Relaxed structures: I-42d MgGeP2(110) on Immm Na2PtO2(001)

2 cells of MgGeP2(110) on 6 of Na2PtO2(001), with [1-10] along [210]; the film is strained by +4.3% and −4.9% in the plane and −0.5% along its normal. The learned potential PET-MAD placed the film on the substrate, for up to three pairs of terminations. DFT then relaxed up to 6 Å on each side of the interface, with the rest of the substrate held and the rest of the film rigid, and the same atoms of each slab alone.

The interface (18 Ge, 18 Mg, 48 Na, 48 O, 36 P and 24 Pt atoms), relaxed in r2SCAN+rVV10:
192
Lattice="6.2719 4.5388 0 -6.2719 9.0776 0 0 0 50.4" pbc="T T F"
Na -0.001 0.01 7.102
Na -3.137 4.548 7.102
Na -0.001 4.548 7.102
Na 3.135 4.548 7.102
Na -3.137 9.087 7.102
Na -0.001 9.087 7.102
O 0.005 2.278 7.272
O 3.141 2.278 7.272
O -3.131 6.817 7.272
O 0.005 6.817 7.272
O 3.141 6.817 7.272
O 0.005 11.356 7.272
Pt -1.564 2.269 8.572
Pt 1.572 2.269 8.572
Pt -4.7 6.808 8.572
Pt -1.564 6.808 8.572
Pt 1.572 6.808 8.572
Pt -1.564 11.346 8.572
O 0.005 2.271 9.905
O -3.131 6.81 9.905
O 0.005 6.81 9.905
O 3.141 6.81 9.905
O -3.131 11.349 9.905
O 0.005 11.349 9.905
Na -0.003 4.54 10.29
Na 3.133 4.54 10.29
Na 6.269 4.54 10.29
Na -3.139 9.079 10.29
Na -0.003 9.079 10.29
Na 3.133 9.079 10.29
Na -1.562 2.269 11.638
Na 1.574 2.269 11.638
Na -4.698 6.808 11.638
Na -1.562 6.808 11.638
Na 1.574 6.808 11.638
Na -1.562 11.346 11.638
O -1.568 4.539 11.992
O 1.568 4.539 11.992
O 4.704 4.539 11.992
O -4.704 9.078 11.992
O -1.568 9.078 11.992
O 1.568 9.078 11.992
Pt 0 0 13.317
Pt -3.136 4.539 13.317
Pt 0 4.539 13.317
Pt 3.136 4.539 13.317
Pt -3.136 9.078 13.317
Pt 0 9.078 13.317
O -1.568 4.539 14.642
O 1.568 4.539 14.642
O 4.704 4.539 14.642
O -4.704 9.078 14.642
O -1.568 9.078 14.642
O 1.568 9.078 14.642
Na -1.568 2.269 14.963
Na 1.568 2.269 14.963
Na -4.704 6.808 14.963
Na -1.568 6.808 14.963
Na 1.568 6.808 14.963
Na -1.568 11.347 14.963
Na 0 0 16.347
Na -3.136 4.539 16.347
Na 0 4.539 16.347
Na 3.136 4.539 16.347
Na -3.136 9.078 16.347
Na 0 9.078 16.347
O 0 2.269 16.668
O 3.136 2.269 16.668
O -3.136 6.808 16.668
O 0 6.808 16.668
O 3.136 6.808 16.668
O 0 11.347 16.668
Pt -1.568 2.269 17.993
Pt 1.568 2.269 17.993
Pt -4.704 6.808 17.993
Pt -1.568 6.808 17.993
Pt 1.568 6.808 17.993
Pt -1.568 11.347 17.993
O 0.001 2.274 19.313
O 3.132 2.282 19.309
O -3.131 6.803 19.305
O 0.001 6.796 19.31
O 3.138 6.806 19.312
O -0.003 11.358 19.305
Na -3.089 4.542 19.633
Na -3.159 9.08 19.607
Na 0 9.078 19.598
Na 0.047 4.537 19.681
Na 3.104 4.54 19.681
Na 6.234 4.544 19.65
Na -1.56 2.27 21.018
Na -4.698 6.82 21.003
Na 1.575 6.82 21.012
Na -1.568 11.343 21.027
Na 1.578 2.266 21.053
Na -1.569 6.807 21.058
O -4.736 9.08 21.326
O -1.598 9.067 21.273
O 1.603 9.105 21.276
O -1.442 4.529 21.425
O 4.613 4.551 21.399
O 1.568 4.534 21.498
Pt -3.123 4.565 22.64
Pt -3.144 9.052 22.623
Pt -0.004 9.1 22.562
Pt 6.248 4.53 22.669
Pt 0.008 4.537 22.826
Pt 3.143 4.532 22.803
O 1.544 9.185 23.85
O -4.712 9.008 23.912
O -1.53 9.009 23.861
O 4.739 4.528 24.025
O -1.626 4.583 23.989
Na 1.308 6.971 24.128
Na 4.489 6.828 24.166
Na 1.215 11.357 24.232
O 1.641 4.516 24.273
Na -1.814 11.293 24.336
Na 1.372 2.125 24.369
Na -1.804 6.796 24.582
Mg 2.022 4.882 26.248
P 2.851 7.28 26.471
P -3.312 9.672 26.486
P -0.497 5.138 26.808
P -0.38 11.797 26.801
Ge -1.367 3.038 27.173
Ge -1.286 9.764 27.328
Mg -4.267 7.606 27.397
P -0.197 1.601 28.55
P 2.931 4.036 28.733
Ge 5.238 3.956 28.699
Mg 2.296 8.284 28.702
P -0.186 8.359 28.727
Ge -0.899 6.141 28.843
Mg -3.965 10.71 28.755
P -3.213 6.128 29.014
P -0.164 11.947 30.627
P -0.104 5.038 30.723
Mg -0.886 2.664 30.78
Ge 2.197 4.981 30.766
Ge -4.118 7.265 30.835
Mg -0.905 9.563 30.844
P 2.888 7.203 30.913
P -3.405 9.489 30.911
P 2.876 3.811 32.7
P -3.396 6.08 32.7
Ge 2.195 1.59 32.821
Mg -0.912 6.1 32.829
Ge 2.195 8.398 32.821
Mg -0.912 12.908 32.829
P -0.108 1.657 32.956
P -0.108 8.466 32.956
P 3.027 7.332 34.72
P -3.245 9.601 34.72
Mg 2.225 4.966 34.847
Mg -4.046 7.236 34.847
Ge -0.942 2.725 34.852
Ge -0.942 9.534 34.852
P -0.258 4.944 34.974
P -0.258 11.753 34.974
P -0.26 1.541 36.744
P -0.26 8.35 36.744
Ge 5.331 3.859 36.865
Ge -0.941 6.128 36.865
Mg 2.224 8.37 36.873
Mg -4.048 10.639 36.873
P 3.028 3.927 37
P -3.244 6.196 37
P -0.117 5.08 38.8
P -0.117 11.888 38.8
Mg -0.922 2.694 38.878
Ge 2.196 5.018 38.878
Ge -4.076 7.288 38.878
Mg -0.922 9.502 38.878
P 2.863 7.241 39.032
P -3.409 9.511 39.032
P 2.91 3.809 40.743
P -3.361 6.079 40.743
Ge 2.149 1.618 40.939
Ge 2.149 8.426 40.939
Mg -0.883 6.075 41.038
Mg -0.883 12.883 41.038
P -0.164 1.66 41.078
P -0.164 8.468 41.078
Ge -1.074 3.221 42.498
Ge -1.074 10.029 42.498
Mg 2.079 5.209 42.632
Mg -4.193 7.479 42.632
P 2.96 7.559 42.947
P -3.312 9.828 42.947
P -0.278 5.076 43.327
P -0.278 11.884 43.327

The strained slab of I-42d MgGeP2(110) alone (18 Ge, 18 Mg and 36 P atoms), relaxed in r2SCAN+rVV10:
72
Lattice="6.2719 4.5388 0 -6.2719 9.0776 0 0 0 30.24" pbc="T T F"
P 2.925 7.405 6.634
P -3.347 9.675 6.633
P -0.45 5.074 7.032
P -0.45 11.882 7.032
Mg 2.052 5.187 7.323
Mg -4.219 7.457 7.322
Ge -1.34 2.992 7.472
Ge -1.341 9.8 7.472
P -0.212 1.572 8.888
Mg 2.284 8.335 8.946
P -0.211 8.381 8.888
Mg -3.988 10.605 8.946
Ge 5.325 3.892 9.028
Ge -0.947 6.162 9.028
P 3.017 3.908 9.22
P -3.255 6.177 9.22
P -0.126 5.088 10.951
P -0.125 11.896 10.951
Mg -0.885 2.702 11.082
Ge 2.18 5 11.103
Ge -4.091 7.269 11.102
Mg -0.885 9.51 11.082
P 2.879 7.223 11.174
P -3.393 9.493 11.174
P 2.887 3.812 12.978
P -3.385 6.081 12.978
Mg -0.901 6.101 13.107
Ge 2.206 8.399 13.099
Ge -4.065 10.668 13.099
Mg -0.901 12.909 13.107
P -0.097 1.658 13.234
P -0.097 8.467 13.234
P 3.038 7.333 14.999
P -3.234 9.602 14.999
Ge -0.931 2.726 15.131
Mg 2.236 4.967 15.125
Mg -4.035 7.237 15.125
Ge -0.931 9.534 15.131
P -0.247 4.945 15.252
P -0.247 11.754 15.252
P -0.249 1.542 17.022
P -0.249 8.351 17.022
Ge -0.929 6.129 17.143
Ge -0.93 12.938 17.143
Mg 2.235 8.37 17.151
Mg -4.037 10.64 17.151
P 3.039 3.928 17.278
P -3.233 6.197 17.278
P -0.106 5.081 19.078
P -0.106 11.889 19.078
Mg -0.911 2.695 19.156
Ge 2.207 5.019 19.157
Ge -4.065 7.289 19.157
Mg -0.911 9.503 19.156
P 2.874 7.242 19.31
P -3.398 9.512 19.31
P 2.922 3.81 21.022
P -3.35 6.08 21.022
Ge 2.16 1.619 21.217
Ge 2.16 8.427 21.217
Mg -0.872 6.076 21.316
Mg -0.872 12.884 21.316
P -0.153 1.661 21.356
P -0.152 8.469 21.356
Ge -1.062 3.222 22.776
Ge -1.063 10.03 22.776
Mg 2.09 5.21 22.91
Mg -4.182 7.48 22.91
P 2.971 7.56 23.226
P -3.3 9.829 23.226
P -0.267 5.077 23.605
P -0.267 11.885 23.605
